Relaxed structures: P4/mbm Hf3Ge2(111) on I41md NbAs(101)

1 cell of Hf3Ge2(111) on 3 of NbAs(101), with [10-1] along [1-3-1]; the film is strained by +3.4% and −1.8% in the plane and −0.6% along its normal. The learned potential PET-MAD placed the film on the substrate, for up to three pairs of terminations. DFT then relaxed up to 6 Å on each side of the interface, with the rest of the substrate held and the rest of the film rigid, and the same atoms of each slab alone.

The interface (24 As, 16 Ge, 24 Hf and 24 Nb atoms), relaxed in r2SCAN+rVV10:
88
Lattice="-5.1803 -6.1083 0 5.1803 -6.1083 0 0 0 38.4" pbc="T T F"
As -1.75 -7.483 6.863
As 1.703 -7.483 6.863
As -0.023 -1.375 6.863
Nb -1.725 -9.634 8.133
Nb 1.729 -9.634 8.133
Nb 0.002 -3.526 8.133
Nb -3.456 -7.019 8.822
Nb -0.003 -7.019 8.822
Nb 3.451 -7.019 8.822
As 0.001 -11.181 9.354
As -1.726 -5.072 9.354
As 1.727 -5.072 9.354
As -1.731 -8.37 10.282
As 1.723 -8.37 10.282
As -0.004 -2.261 10.282
Nb -3.454 -4.66 11.337
Nb 0 -4.66 11.337
Nb 3.453 -4.66 11.337
Nb -3.454 -7.953 12.178
Nb 0 -7.953 12.178
Nb 3.454 -7.953 12.178
As 0 -12.174 12.734
As -1.727 -6.066 12.734
As 1.727 -6.066 12.734
As -1.727 -9.364 13.562
As 1.727 -9.364 13.562
As 0 -3.255 13.562
Nb 0 -5.636 14.61
Nb -3.475 -5.63 14.701
Nb 3.476 -5.63 14.701
Nb 0.001 -8.999 15.474
Nb -1.73 -2.833 15.499
Nb 1.731 -2.832 15.499
As -1.711 -7.083 15.927
As 1.713 -7.083 15.928
As 0.001 -0.935 16.14
As 0.001 -4.305 16.819
As -3.485 -4.238 16.994
As 3.487 -4.238 16.994
Nb 0 -6.739 17.806
Nb -3.136 -6.591 18.008
Nb 3.138 -6.591 18.008
Nb -1.594 -3.656 18.687
Nb 1.596 -3.656 18.686
Nb 0.001 -10.252 19.1
As 0.002 -1.373 19.201
As -1.562 -8.124 19.592
As 1.567 -8.125 19.593
Hf 0.007 -5.873 20.425
Ge 0.003 -3.296 20.81
Hf -3.446 -7.23 21.328
Hf 3.452 -7.23 21.329
Hf -2.614 -4.099 21.349
Hf 2.621 -4.098 21.349
Ge 0.003 -11.193 21.793
Hf 0.004 -8.504 22.174
Ge -1.387 -6.142 22.791
Ge 1.396 -6.141 22.793
Hf 0.004 -3.754 23.36
Ge 0.004 -1.063 23.567
Hf -2.588 -8.153 24.235
Hf 2.597 -8.153 24.236
Hf -3.453 -5.081 24.21
Hf 3.462 -5.081 24.21
Ge 0.005 -9.089 24.871
Hf 0.004 -6.441 25.248
Ge -1.382 -4.044 25.735
Ge 1.391 -4.044 25.734
Hf 0.006 -1.641 26.202
Ge 0.006 -11.19 26.456
Hf -1.711 -9.102 27.197
Hf 1.721 -9.103 27.198
Hf -2.581 -6.031 27.185
Hf 2.586 -6.033 27.185
Ge 0.004 -7.041 27.93
Hf 0.005 -4.344 28.163
Ge -1.387 -1.942 28.629
Ge 1.396 -1.943 28.627
Hf 0 -11.692 29.052
Ge 0.006 -9.043 29.792
Hf -1.807 -6.925 30.118
Hf 1.815 -6.924 30.119
Hf -2.564 -3.985 30.134
Hf 2.572 -3.985 30.127
Ge 0.006 -4.919 30.93
Hf 0.005 -2.201 30.988
Ge -3.919 -5.948 31.577
Ge 3.928 -5.945 31.592

The strained slab of P4/mbm Hf3Ge2(111) alone (16 Ge and 24 Hf atoms), relaxed in r2SCAN+rVV10:
40
Lattice="-5.1803 -6.1083 0 5.1803 -6.1083 0 0 0 25.6" pbc="T T F"
Ge 0.01 -3.097 7.232
Hf 0.009 -5.766 7.27
Hf -2.522 -4.102 8.124
Hf 2.541 -4.101 8.123
Hf -3.417 -7.254 8.155
Hf 3.435 -7.255 8.155
Ge 0.009 -11.192 8.291
Hf 0.01 -8.568 9.053
Ge -1.359 -6.169 9.55
Ge 1.379 -6.169 9.55
Hf 0.009 -3.763 10.015
Ge 0.009 -1.067 10.297
Hf -2.576 -8.194 10.991
Hf 2.594 -8.193 10.992
Hf -3.442 -5.126 10.954
Hf 3.461 -5.126 10.954
Ge 0.009 -9.142 11.666
Hf 0.009 -6.487 12.011
Ge -1.365 -4.092 12.466
Ge 1.384 -4.093 12.466
Hf 0.01 -1.7 12.94
Ge 0.01 -11.249 13.194
Hf -1.706 -9.162 13.935
Hf 1.726 -9.162 13.936
Hf -2.576 -6.091 13.923
Hf 2.591 -6.093 13.923
Ge 0.009 -7.101 14.668
Hf 0.009 -4.403 14.901
Ge -1.382 -2.002 15.367
Ge 1.401 -2.002 15.365
Hf 0.004 -11.752 15.79
Ge 0.011 -9.102 16.53
Hf -1.802 -6.984 16.857
Hf 1.819 -6.983 16.858
Hf -2.559 -4.044 16.873
Hf 2.577 -4.045 16.865
Ge 0.011 -4.979 17.668
Hf 0.01 -2.261 17.727
Ge -3.914 -6.007 18.315
Ge 3.933 -6.005 18.33

The interface (24 As, 16 Ge, 24 Hf and 24 Nb atoms), relaxed in r2SCAN+rVV10:
88
Lattice="-5.1803 -6.1083 0 5.1803 -6.1083 0 0 0 38.4" pbc="T T F"
As -1.75 -7.483 6.982
As 1.703 -7.483 6.982
As -0.023 -1.375 6.982
Nb -1.725 -9.634 8.252
Nb 1.729 -9.634 8.252
Nb 0.002 -3.526 8.252
Nb -3.456 -7.019 8.941
Nb -0.003 -7.019 8.941
Nb 3.451 -7.019 8.941
As 0.001 -11.181 9.473
As -1.726 -5.072 9.473
As 1.727 -5.072 9.473
As -1.731 -8.37 10.401
As 1.723 -8.37 10.401
As -0.004 -2.261 10.401
Nb -3.454 -4.66 11.456
Nb 0 -4.66 11.456
Nb 3.453 -4.66 11.456
Nb -3.454 -7.953 12.297
Nb 0 -7.953 12.297
Nb 3.454 -7.953 12.297
As 0 -12.174 12.853
As -1.727 -6.066 12.853
As 1.727 -6.066 12.853
As -1.727 -9.364 13.681
As 1.727 -9.364 13.681
As 0 -3.255 13.681
Nb 3.454 -5.661 14.759
Nb -3.484 -5.627 14.782
Nb 0.032 -5.627 14.782
Nb -0.002 -8.944 15.622
Nb -1.726 -2.822 15.618
Nb 1.73 -2.835 15.622
As -1.726 -6.993 16.057
As 1.761 -7.055 16.219
As -0.033 -0.947 16.219
As 3.455 -4.379 16.986
As -3.433 -4.227 16.999
As -0.018 -4.227 16.999
Nb -3.473 -6.605 18.059
Nb 0.022 -6.605 18.059
Nb 3.455 -6.614 18.337
As -1.725 -8.301 18.601
Nb -1.725 -3.781 18.927
Nb 0.06 -10.072 18.961
Nb 1.67 -3.963 18.961
As 1.661 -8.057 19.619
As 0.069 -1.949 19.619
Ge -3.133 -5.401 20.391
Ge -0.315 -5.401 20.391
Hf -1.723 -7.782 21.03
Ge 3.456 -4.478 21.014
Hf 1.737 -6.424 21.798
Hf -0.004 -0.315 21.798
Hf 0.879 -9.51 21.851
Hf 0.853 -3.402 21.851
Ge -1.724 -2.402 22.394
Hf -1.724 -5.066 22.783
Ge -3.133 -7.484 23.329
Ge -0.315 -7.484 23.329
Hf -1.723 -9.912 23.754
Ge 3.457 -6.473 24.086
Hf 1.724 -8.561 24.768
Hf -4.323 -5.483 24.762
Hf 0.875 -5.483 24.762
Hf 0.01 -2.453 24.768
Ge -1.723 -4.542 25.433
Hf -1.725 -7.209 25.753
Ge -0.356 -9.613 26.241
Ge 2.091 -3.509 26.24
Hf 3.457 -5.888 26.709
Ge -1.723 -2.443 27.017
Hf -3.412 -4.541 27.726
Hf -0.035 -4.541 27.725
Hf 0.857 -7.643 27.759
Hf 0.872 -1.533 27.754
Ge -1.725 -6.606 28.403
Hf -1.724 -9.296 28.667
Ge -0.332 -11.678 29.124
Ge 2.064 -5.569 29.126
Hf 3.457 -7.94 29.648
Ge -1.723 -4.449 30.373
Hf 0.816 -9.58 30.496
Hf 0.913 -3.474 30.504
Hf -3.468 -6.618 30.564
Hf 0.015 -6.615 30.566
Ge -1.724 -8.576 31.436
Hf 3.455 -5.159 31.408

The strained slab of P4/mbm Hf3Ge2(111) alone (16 Ge and 24 Hf atoms), relaxed in r2SCAN+rVV10:
40
Lattice="-5.1803 -6.1083 0 5.1803 -6.1083 0 0 0 25.6" pbc="T T F"
Ge -2.982 -5.482 7.258
Ge -0.449 -5.483 7.261
Hf -1.715 -7.804 7.872
Ge 3.464 -4.409 7.891
Hf 1.674 -6.397 8.727
Hf 0.075 -0.288 8.727
Hf 0.85 -9.609 8.754
Hf 0.899 -3.502 8.753
Ge -1.716 -2.412 9.051
Hf -1.716 -5.058 9.785
Ge -3.102 -7.512 10.211
Ge -0.33 -7.512 10.212
Hf -1.715 -9.943 10.683
Ge 3.465 -6.528 10.954
Hf 1.726 -8.584 11.659
Hf -4.308 -5.492 11.664
Hf 0.876 -5.492 11.663
Hf 0.024 -2.477 11.659
Ge -1.716 -4.545 12.377
Hf -1.717 -7.221 12.656
Ge -0.348 -9.626 13.144
Ge 2.099 -3.522 13.143
Hf 3.465 -5.9 13.611
Ge -1.715 -2.456 13.92
Hf -3.404 -4.554 14.628
Hf -0.027 -4.553 14.628
Hf 0.865 -7.656 14.661
Hf 0.88 -1.546 14.656
Ge -1.717 -6.619 15.306
Hf -1.716 -9.309 15.57
Ge -0.324 -11.691 16.027
Ge 2.072 -5.582 16.028
Hf 3.465 -7.952 16.551
Ge -1.715 -4.462 17.276
Hf 0.824 -9.592 17.399
Hf 0.921 -3.487 17.407
Hf -3.46 -6.63 17.466
Hf 0.023 -6.627 17.469
Ge -1.716 -8.589 18.339
Hf 3.463 -5.171 18.311

The interface (24 As, 16 Ge, 24 Hf and 24 Nb atoms), relaxed in r2SCAN+rVV10:
88
Lattice="-5.1803 -6.1083 0 5.1803 -6.1083 0 0 0 38.4" pbc="T T F"
As -1.75 -7.483 6.769
As 1.703 -7.483 6.769
As -0.023 -1.375 6.769
Nb -1.725 -9.634 8.04
Nb 1.729 -9.634 8.04
Nb 0.002 -3.526 8.04
Nb -3.456 -7.019 8.728
Nb -0.003 -7.019 8.728
Nb 3.451 -7.019 8.728
As 0.001 -11.181 9.26
As -1.726 -5.072 9.26
As 1.727 -5.072 9.26
As -1.731 -8.37 10.189
As 1.723 -8.37 10.189
As -0.004 -2.261 10.189
Nb -3.454 -4.66 11.244
Nb 0 -4.66 11.244
Nb 3.453 -4.66 11.244
Nb -3.454 -7.953 12.084
Nb 0 -7.953 12.084
Nb 3.454 -7.953 12.084
As 0 -12.174 12.641
As -1.727 -6.066 12.641
As 1.727 -6.066 12.641
As -1.727 -9.364 13.469
As 1.727 -9.364 13.469
As 0 -3.255 13.469
Nb 3.457 -5.659 14.534
Nb -3.481 -5.624 14.578
Nb 0.025 -5.62 14.574
Nb 0.01 -8.947 15.409
Nb -1.732 -2.826 15.411
Nb 1.719 -2.846 15.408
As -1.719 -7.005 15.838
As 1.756 -7.049 15.985
As -0.043 -0.947 15.997
As 3.449 -4.391 16.745
As -3.413 -4.222 16.831
As -0.043 -4.215 16.807
Nb -3.47 -6.625 17.826
Nb 0.053 -6.579 17.822
Nb 3.431 -6.636 18.116
As -1.672 -8.263 18.363
Nb -0.004 -10.119 18.748
Nb 1.709 -3.922 18.653
Nb -1.695 -3.899 18.841
As 1.615 -8.09 19.339
As 0.072 -1.979 19.385
Ge -3.257 -5.436 20.175
Ge 3.263 -4.527 20.722
Hf -2.121 -7.837 20.771
Hf 1.536 -6.436 21.46
Hf -0.196 -0.336 21.536
Hf 0.658 -9.511 21.558
Hf 0.639 -3.519 21.57
Ge -1.925 -2.436 22.051
Hf -1.963 -5.092 22.538
Ge -0.548 -7.47 22.951
Ge -3.395 -7.533 23.084
Hf 3.222 -3.821 23.456
Ge 3.209 -6.493 23.782
Hf 1.469 -8.57 24.439
Hf 0.627 -5.478 24.422
Hf -4.571 -5.5 24.487
Hf -0.266 -2.466 24.471
Ge -1.97 -4.558 25.152
Hf -1.952 -7.222 25.435
Ge -0.61 -9.606 25.936
Ge 1.837 -3.502 25.935
Hf 3.197 -5.882 26.42
Ge -1.972 -2.445 26.7
Hf 0.606 -7.633 27.447
Hf -3.681 -4.543 27.397
Hf -0.27 -4.529 27.429
Hf 0.621 -1.501 27.384
Ge -1.973 -6.605 28.094
Hf -1.977 -9.302 28.373
Ge 4.614 -5.592 28.825
Ge 1.799 -5.571 28.874
Hf 3.197 -7.995 29.332
Ge -1.97 -4.511 30.052
Hf 0.581 -9.615 30.178
Hf -3.667 -6.691 30.289
Hf -0.251 -6.66 30.271
Hf 0.641 -3.499 30.372
Ge -1.898 -8.683 31.135
Hf 3.217 -5.277 31.171
Ge -0.634 -1.418 31.659

The strained slab of P4/mbm Hf3Ge2(111) alone (16 Ge and 24 Hf atoms), relaxed in r2SCAN+rVV10:
40
Lattice="-5.1803 -6.1083 0 5.1803 -6.1083 0 0 0 25.6" pbc="T T F"
Ge -3.304 -5.703 7.075
Hf -1.872 -7.847 7.547
Ge 3.124 -4.429 7.551
Hf 0.585 -9.634 8.435
Hf 1.471 -6.425 8.476
Hf 4.865 -6.399 8.451
Hf 0.666 -3.47 8.486
Ge -1.986 -2.485 8.665
Hf -1.907 -5.119 9.382
Ge -3.341 -7.493 9.851
Ge -0.568 -7.546 9.876
Hf 3.211 -3.824 10.34
Ge 3.2 -6.509 10.656
Hf 1.485 -8.575 11.315
Hf -4.558 -5.486 11.335
Hf 0.615 -5.472 11.29
Hf -0.225 -2.444 11.287
Ge -1.957 -4.531 12.003
Hf -1.966 -7.204 12.317
Ge -0.598 -9.598 12.798
Ge 1.849 -3.494 12.798
Hf 3.209 -5.874 13.283
Ge -1.96 -2.438 13.563
Hf 0.633 -1.493 14.247
Hf 0.618 -7.625 14.309
Hf -3.67 -4.536 14.26
Hf -0.258 -4.522 14.291
Ge -1.961 -6.597 14.956
Hf -1.965 -9.294 15.235
Ge 1.811 -5.563 15.736
Ge 4.626 -5.584 15.687
Hf 3.209 -7.987 16.195
Ge -1.958 -4.503 16.915
Hf 0.592 -9.607 17.041
Hf -0.239 -6.652 17.134
Hf -3.655 -6.684 17.151
Hf 0.652 -3.491 17.235
Ge -1.886 -8.675 17.997
Hf 3.229 -5.27 18.033
Ge -0.622 -1.41 18.521
